Relaxed structures: P-3m1 MgI2(0001) on C2/m In2Si2O7(010)

6 cells of MgI2(0001) on 3 of In2Si2O7(010), with [1-100] along [101]; the film is strained by +4.8% and −2.8% in the plane and −0.3% along its normal. The learned potential PET-MAD placed the film on the substrate, for up to three pairs of terminations. DFT then relaxed up to 6 Å on each side of the interface, with the rest of the substrate held and the rest of the film rigid, and the same atoms of each slab alone.

The interface (36 I, 30 In, 18 Mg, 105 O and 30 Si atoms), relaxed in r2SCAN+rVV10:
219
Lattice="3.2356 6.4791 0 -10.8768 6.4791 0 0 0 53.76" pbc="T T F"
O 0.711 1.803 6.914
O -6.887 4.679 6.911
O -2.183 4.679 6.911
O -5.461 8.283 6.914
O -0.757 8.283 6.914
O -8.356 11.158 6.911
In -5.441 3.241 7.023
In -0.737 3.241 7.023
In -6.909 9.721 7.023
O -8.525 6.48 8.015
O -3.821 6.48 8.015
O 0.883 6.48 8.015
Si -7.731 5.078 8.262
Si -3.026 5.078 8.262
Si 1.678 5.078 8.262
Si -9.32 7.881 8.262
Si -4.616 7.881 8.262
Si 0.088 7.881 8.262
O -1.916 2.439 8.538
O -4.26 4.042 8.538
O 0.444 4.042 8.538
O -8.089 8.919 8.538
O -3.385 8.919 8.538
O -5.728 10.521 8.538
O 0.632 1.422 9.617
O -6.808 5.057 9.618
O -2.104 5.057 9.618
O -5.54 7.901 9.617
O -0.836 7.901 9.617
O -8.276 11.536 9.618
In -5.44 3.241 10.113
In -0.736 3.241 10.113
In -6.909 9.72 10.113
In -0.001 0.001 11.029
In -6.173 6.48 11.029
In -1.469 6.48 11.029
O -1.404 1.713 11.382
O -4.771 4.766 11.384
O -0.067 4.766 11.384
O -7.577 8.192 11.382
O -2.873 8.192 11.382
O -6.239 11.245 11.384
Si -2.341 1.811 12.712
O -3.086 3.24 12.712
O 1.618 3.24 12.712
Si -3.831 4.668 12.712
Si 0.873 4.668 12.712
O -7.341 5.767 12.712
O -2.637 5.768 12.712
O 2.067 5.768 12.712
O -9.708 7.191 12.712
O -5.004 7.191 12.712
O -0.3 7.191 12.712
Si -8.514 8.29 12.712
Si -3.81 8.29 12.712
O -4.555 9.719 12.712
Si -5.3 11.147 12.712
O -1.419 1.716 14.058
O -4.754 4.764 14.058
O -0.05 4.764 14.058
O -7.592 8.195 14.058
O -2.888 8.195 14.058
O -6.222 11.243 14.058
In 0 0 14.372
In -6.173 6.479 14.372
In -1.468 6.479 14.372
In -5.438 3.24 15.362
In -0.734 3.24 15.362
In -6.907 9.719 15.362
O 0.685 1.524 15.676
O -6.857 4.955 15.676
O -2.153 4.955 15.676
O -5.488 8.003 15.676
O -0.784 8.003 15.676
O -8.326 11.434 15.676
O -1.903 2.528 17.022
O -4.27 3.951 17.022
O 0.434 3.951 17.022
Si -7.78 5.051 17.022
Si -3.076 5.051 17.022
Si 1.629 5.051 17.022
O -8.525 6.479 17.022
O -3.821 6.479 17.022
O 0.884 6.479 17.022
Si -9.27 7.908 17.022
Si -4.566 7.908 17.022
Si 0.138 7.908 17.022
O -8.075 9.007 17.022
O -3.371 9.007 17.022
O -5.738 10.43 17.022
O 0.685 1.524 18.368
O -6.857 4.955 18.368
O -2.153 4.955 18.368
O -5.488 8.003 18.368
O -0.784 8.003 18.368
O -8.326 11.434 18.368
In -5.438 3.24 18.682
In -0.734 3.24 18.682
In -6.907 9.719 18.682
In 0 0 19.672
In -6.173 6.479 19.672
In -1.468 6.479 19.672
O -1.419 1.716 19.986
O -4.754 4.764 19.986
O -0.05 4.764 19.986
O -7.592 8.195 19.986
O -2.888 8.195 19.986
O -6.222 11.243 19.986
Si -2.341 1.811 21.332
O -3.086 3.24 21.332
O 1.618 3.24 21.332
Si -3.831 4.668 21.332
Si 0.873 4.668 21.332
O -7.341 5.767 21.332
O -2.637 5.768 21.332
O 2.067 5.768 21.332
O -9.708 7.191 21.332
O -5.004 7.191 21.332
O -0.3 7.191 21.332
Si -8.514 8.29 21.332
Si -3.81 8.29 21.332
O -4.555 9.719 21.332
Si -5.3 11.147 21.332
O -1.396 1.711 22.66
O -4.774 4.77 22.659
O -0.059 4.766 22.666
O -7.58 8.198 22.667
O -2.88 8.188 22.666
O -6.233 11.239 22.667
In -6.178 6.487 23.013
In -1.468 6.478 23.006
In -7.636 12.95 23.014
In -0.719 3.235 23.932
In -2.223 9.722 23.923
In -6.902 9.718 23.958
O 0.66 1.412 24.421
O -2.128 5.05 24.389
O -6.844 5.055 24.401
O -5.537 7.932 24.412
O -0.796 7.917 24.37
O -8.277 11.496 24.402
O -1.886 2.454 25.507
O -4.282 4.02 25.489
O 0.433 4.035 25.53
O -3.366 8.916 25.528
O -8.082 8.92 25.552
O -5.733 10.515 25.566
Si -3.062 5.078 25.733
Si 0.123 7.875 25.724
Si -7.723 5.078 25.788
Si 1.686 5.062 25.764
Si -9.319 7.874 25.795
Si -4.62 7.894 25.773
O 0.922 6.48 25.949
O -3.862 6.472 25.97
O -8.518 6.478 26.054
In -2.168 9.694 27.044
O 0.688 1.773 27.135
In -0.75 3.262 27.058
O -6.822 4.715 27.108
O -2.241 4.703 27.092
O -0.721 8.217 27.078
O -5.447 8.261 27.14
In -6.918 9.71 27.09
O -8.362 11.189 27.131
I 2.293 6.737 29.847
I -1.035 4.483 29.931
I -4.732 6.695 29.921
I -8.307 8.851 29.867
I -5.001 11.05 29.945
I -1.422 8.998 30.023
Mg -2.104 2.336 31.544
Mg 1.302 4.584 31.528
Mg -9.497 6.672 31.534
Mg -5.838 4.651 31.638
Mg -5.996 8.869 31.563
Mg -2.545 6.803 31.687
I 0.224 2.382 33.205
I -3.423 4.542 33.249
I -7.123 6.743 33.237
I -0.078 6.747 33.169
I -3.71 8.939 33.312
I -7.319 11.056 33.254
I -1.052 4.54 36.769
I -4.677 6.699 36.769
I 2.379 6.699 36.769
I -8.303 8.859 36.769
I -1.247 8.859 36.769
I -4.872 11.019 36.769
Mg -2.134 2.391 38.426
Mg -5.759 4.551 38.426
Mg 1.297 4.551 38.426
Mg -9.385 6.71 38.426
Mg -2.329 6.71 38.426
Mg -5.954 8.87 38.426
I 0.214 2.401 40.08
I -3.412 4.561 40.08
I -7.038 6.721 40.08
I 0.019 6.721 40.08
I -3.607 8.88 40.08
I -7.233 11.04 40.08
I -1.017 4.521 43.595
I -4.643 6.68 43.595
I 2.414 6.68 43.595
I -8.268 8.84 43.595
I -1.212 8.84 43.595
I -4.838 11 43.595
Mg -2.095 2.37 45.244
Mg -5.721 4.53 45.244
Mg 1.336 4.53 45.244
Mg -9.346 6.689 45.244
Mg -2.29 6.689 45.244
Mg -5.916 8.849 45.244
I 0.257 2.381 46.885
I -3.369 4.541 46.885
I -6.995 6.701 46.885
I 0.062 6.701 46.885
I -3.564 8.86 46.885
I -7.189 11.02 46.885

The strained slab of P-3m1 MgI2(0001) alone (36 I and 18 Mg atoms), relaxed in r2SCAN+rVV10:
54
Lattice="3.2356 6.4791 0 -10.8768 6.4791 0 0 0 30.24" pbc="T T F"
I -1.113 4.553 6.659
I -4.739 6.712 6.659
I 2.316 6.713 6.659
I -8.362 8.873 6.66
I -1.308 8.872 6.657
I -4.935 11.031 6.658
Mg -2.194 2.406 8.306
Mg -5.819 4.564 8.305
Mg 1.238 4.565 8.307
Mg -9.444 6.725 8.305
Mg -2.388 6.726 8.306
Mg -6.012 8.884 8.308
I 0.158 2.41 9.953
I -3.468 4.571 9.954
I -7.093 6.729 9.953
I -0.036 6.73 9.954
I -3.661 8.89 9.956
I -7.286 11.05 9.954
I -1.055 4.539 13.466
I -4.681 6.699 13.466
I 2.376 6.699 13.466
I -8.306 8.858 13.466
I -1.25 8.858 13.466
I -4.876 11.018 13.466
Mg -2.137 2.39 15.123
Mg -5.763 4.55 15.123
Mg 1.294 4.55 15.123
Mg -9.388 6.71 15.123
Mg -2.332 6.71 15.123
Mg -5.957 8.869 15.123
I 0.21 2.401 16.777
I -3.415 4.56 16.777
I -7.041 6.72 16.777
I 0.015 6.72 16.777
I -3.61 8.88 16.777
I -7.236 11.039 16.777
I -1.02 4.52 20.293
I -4.646 6.68 20.293
I 2.41 6.68 20.293
I -8.271 8.839 20.293
I -1.215 8.839 20.293
I -4.841 10.999 20.293
Mg -2.098 2.369 21.942
Mg -5.724 4.529 21.942
Mg 1.332 4.529 21.942
Mg -9.35 6.689 21.942
Mg -2.293 6.689 21.942
Mg -5.919 8.849 21.942
I 0.254 2.381 23.583
I -3.372 4.54 23.583
I -6.998 6.7 23.583
I 0.059 6.7 23.583
I -3.567 8.86 23.583
I -7.193 11.02 23.583
